Relaxed structures from a DFT study of these cases:
- bis(acetylacetonato)dicarbonylruthenium adsorbed on bare C54-TiSi2(001)
- the reaction Ru(acac)2(CO)2 → Ru(acac)(CO)2* + acac* (with further changes of bonds; Ru(acac)2(CO)2 = bis(acetylacetonato)dicarbonylruthenium) on bare C54-TiSi2(001)
- the reaction Ru(acac)2(CO)2 → Ru(acac)2(CO)* + CO* (with further changes of bonds; Ru(acac)2(CO)2 = bis(acetylacetonato)dicarbonylruthenium) on bare C54-TiSi2(001)
- the reaction Ru(acac)2(CO)2 → C12H13O6Ru* + H* (by C-H scission; Ru(acac)2(CO)2 = bis(acetylacetonato)dicarbonylruthenium) on bare C54-TiSi2(001)

They can include metastable forms and reference structures, such as a clean host or a free molecule. Learned potentials proposed many of the starting structures, and made any amorphous part.

A slab (C12H14O6RuSi64Ti32), relaxed in r2SCAN+rVV10 with the first 48 atoms held:
129
Lattice="12.5473 0 0 -1.763 12.492 0 0 0 30" pbc="T T F"
Si 4.962 0.254 6
Ti 2.242 0.781 6
Si 12.07 1.307 6
Si 9.447 1.816 6
Ti 6.727 2.342 6
Si 4.008 2.869 6
Si 1.384 3.377 6
Ti 11.212 3.904 6
Si 8.493 4.43 6
Si 5.869 4.939 6
Ti 3.15 5.465 6
Si 0.43 5.992 6
Si 10.354 6.5 6
Ti 7.634 7.027 6
Si 4.915 7.553 6
Si 2.292 8.062 6
Ti -0.428 8.588 6
Si 9.4 9.115 6
Si 6.776 9.623 6
Ti 4.057 10.15 6
Si 1.338 10.676 6
Si -1.286 11.184 6
Ti 8.542 11.711 6
Si 5.822 12.238 6
Ti 0 0 8.127
Si 9.828 0.527 8.127
Si 7.204 1.035 8.127
Ti 4.485 1.562 8.127
Si 1.765 2.088 8.127
Si 11.689 2.596 8.127
Ti 8.97 3.123 8.127
Si 6.25 3.65 8.127
Si 3.627 4.158 8.127
Ti 0.907 4.684 8.127
Si 10.735 5.211 8.127
Si 8.112 5.719 8.127
Ti 5.392 6.246 8.127
Si 2.673 6.773 8.127
Si 0.049 7.281 8.127
Ti 9.877 7.808 8.127
Si 7.158 8.334 8.127
Si 4.534 8.842 8.127
Ti 1.814 9.369 8.127
Si -0.905 9.896 8.127
Si 9.019 10.404 8.127
Ti 6.299 10.93 8.127
Si 3.58 11.457 8.127
Si 0.956 11.965 8.127
Ti 10.765 1.528 10.216
Si 4.503 5.17 10.236
Si 6.341 7.258 10.246
Ti 8.09 9.333 10.232
Si 2.729 10.439 10.24
Si 3.533 0.58 10.265
Si 0.907 1.091 10.27
Si 8.057 2.059 10.277
Si 5.436 2.564 10.256
Ti 2.712 3.13 10.258
Si -0.069 3.695 10.319
Si 9.896 4.203 10.323
Ti 7.187 4.655 10.324
Si 1.872 5.687 10.304
Ti -0.871 6.244 10.299
Ti 3.621 7.81 10.328
Si 10.808 8.866 10.254
Si 5.372 9.916 10.277
Ti 0.038 10.955 10.342
Si 9.846 11.464 10.292
Si 7.256 11.911 10.286
Ti 4.517 12.484 10.258
Si 8.949 6.721 10.351
Si 0.86 8.348 10.355
Si 10.134 2.656 12.27
Si 4.13 6.271 12.324
Si 11.241 0.22 12.39
Ti 8.497 0.672 12.41
Si 5.829 1.322 12.378
Si 3.193 1.852 12.419
Si 7.676 3.15 12.449
Ti 5.024 3.875 12.384
Si 2.262 4.366 12.445
Si 6.701 6.136 12.365
Si 11.048 7.576 12.356
Si 8.523 8.106 12.441
Ti 5.81 8.566 12.352
Si 3.229 9.402 12.353
Si 7.605 10.556 12.388
Si 5.011 11.182 12.435
Ti 2.274 11.792 12.362
Si -0.458 12.473 12.373
Ti 0.333 2.425 12.458
Ti 1.53 7.019 12.502
Si 0.762 9.606 12.469
Ti 10.322 10.102 12.531
Si -0.227 5.106 12.576
Ti 9.77 5.328 13.02
C 11.186 3.739 13.384
C -0.655 8.881 13.551
O 11.133 9.805 14.229
O 10.401 4.116 14.426
Ru -0.486 6.912 14.46
O 1.545 7.282 14.535
O 10.022 6.579 14.782
H 4.267 7.452 14.818
H 7.405 6.596 15.205
C 2.331 6.874 15.51
H 3.356 8.731 15.62
C 3.59 7.665 15.655
H 8.145 5.128 15.835
O -0.177 5.287 15.765
C 9.405 6.832 15.891
C 8.052 6.206 15.997
O -0.409 8.039 16.24
C 0.882 5.033 16.379
C 2.064 5.828 16.351
H 4.103 7.424 16.584
H 1.577 3.064 16.795
C 9.889 7.631 16.912
H 7.592 6.394 16.964
C 11.16 8.238 17.006
H 2.835 5.574 17.066
C 0.889 3.795 17.229
H -0.11 3.368 17.267
H 9.205 7.819 17.727
H -1.195 10.227 17.683
C -1.145 9.223 18.114
H 1.248 4.016 18.236
H -0.14 9.089 18.514
H 10.665 9.148 18.911

A slab (C12H14O6RuSi64Ti32), relaxed in r2SCAN+rVV10 with the first 48 atoms held:
129
Lattice="12.5473 0 0 -1.763 12.492 0 0 0 30" pbc="T T F"
Si 4.962 0.254 6
Ti 2.242 0.781 6
Si 12.07 1.307 6
Si 9.447 1.816 6
Ti 6.727 2.342 6
Si 4.008 2.869 6
Si 1.384 3.377 6
Ti 11.212 3.904 6
Si 8.493 4.43 6
Si 5.869 4.939 6
Ti 3.15 5.465 6
Si 0.43 5.992 6
Si 10.354 6.5 6
Ti 7.634 7.027 6
Si 4.915 7.553 6
Si 2.292 8.062 6
Ti -0.428 8.588 6
Si 9.4 9.115 6
Si 6.776 9.623 6
Ti 4.057 10.15 6
Si 1.338 10.676 6
Si -1.286 11.184 6
Ti 8.542 11.711 6
Si 5.822 12.238 6
Ti 0 0 8.127
Si 9.828 0.527 8.127
Si 7.204 1.035 8.127
Ti 4.485 1.562 8.127
Si 1.765 2.088 8.127
Si 11.689 2.596 8.127
Ti 8.97 3.123 8.127
Si 6.25 3.65 8.127
Si 3.627 4.158 8.127
Ti 0.907 4.684 8.127
Si 10.735 5.211 8.127
Si 8.112 5.719 8.127
Ti 5.392 6.246 8.127
Si 2.673 6.773 8.127
Si 0.049 7.281 8.127
Ti 9.877 7.808 8.127
Si 7.158 8.334 8.127
Si 4.534 8.842 8.127
Ti 1.815 9.369 8.127
Si -0.905 9.896 8.127
Si 9.019 10.404 8.127
Ti 6.299 10.931 8.127
Si 3.58 11.457 8.127
Si 0.956 11.965 8.127
Si 3.589 0.499 10.238
Si 8.952 6.765 10.247
Ti 3.608 7.818 10.219
Si 10.82 8.842 10.246
Si 5.374 9.874 10.246
Si 7.219 11.965 10.248
Ti 6.274 0 10.321
Si 0.935 1 10.291
Si 8.01 2.109 10.254
Si 5.382 2.638 10.292
Ti 2.694 3.128 10.303
Si 0.036 3.613 10.253
Si 9.907 4.11 10.265
Ti 7.194 4.68 10.302
Si 4.449 5.252 10.338
Si 1.808 5.81 10.25
Ti 11.663 6.245 10.329
Si 6.323 7.266 10.261
Si 0.888 8.354 10.32
Ti 8.096 9.353 10.311
Si 2.753 10.365 10.286
Ti 0.023 10.926 10.262
Si 9.854 11.488 10.29
Ti 10.756 1.548 10.424
Si 3.204 1.611 12.302
Si 2.359 4.603 12.301
Si -0.513 4.707 12.312
Ti 9.419 5.427 12.327
Ti 8.392 0.73 12.351
Si 5.749 1.479 12.386
Si 7.805 3.282 12.381
Si 6.571 6.048 12.375
Si 4.02 6.708 12.433
Si 11.101 7.692 12.359
Si 8.578 7.886 12.392
Ti 5.888 8.579 12.381
Si 3.161 9.092 12.405
Si 0.525 9.68 12.419
Ti 10.306 10.135 12.359
Si 7.635 10.828 12.353
Si 5.027 11.013 12.362
Ti 2.307 11.69 12.384
Si -0.515 12.209 12.418
Ti 0.601 2.386 12.451
Ti 1.388 7.039 12.538
Si 11.209 0.138 12.642
Si 10.28 2.914 12.613
Ti 4.822 3.932 12.593
C 3.14 4.219 14.042
O 10.502 2.344 14.193
O 0.766 2.482 14.396
C 10.804 0.973 14.462
O 1.235 6.702 14.545
H 8.634 0.536 14.562
O 4.247 4.044 14.595
Ru 1.249 4.532 14.559
C 9.573 0.356 15.12
O 11.724 4.852 15.139
H 1.269 9.369 15.15
H 7.906 11.769 15.25
C 11.968 0.829 15.373
C 0.564 1.538 15.354
C 0.68 7.365 15.546
H 9.268 6.417 15.604
H 2.634 1.161 15.663
C 11.298 5.82 15.815
C 1.382 8.615 15.939
H 2.451 8.414 16.034
H 11.919 0.015 16.089
H 9.398 0.827 16.093
H 9.491 4.74 16.155
C 9.863 5.758 16.249
C -0.476 6.963 16.167
C 1.725 1.301 16.258
C 1.896 4.581 16.339
H 1.558 0.416 16.87
H 1.902 2.147 16.924
H -0.885 7.626 16.918
H 0.989 9.015 16.871
H 9.739 6.12 17.271
O 2.425 4.681 17.353
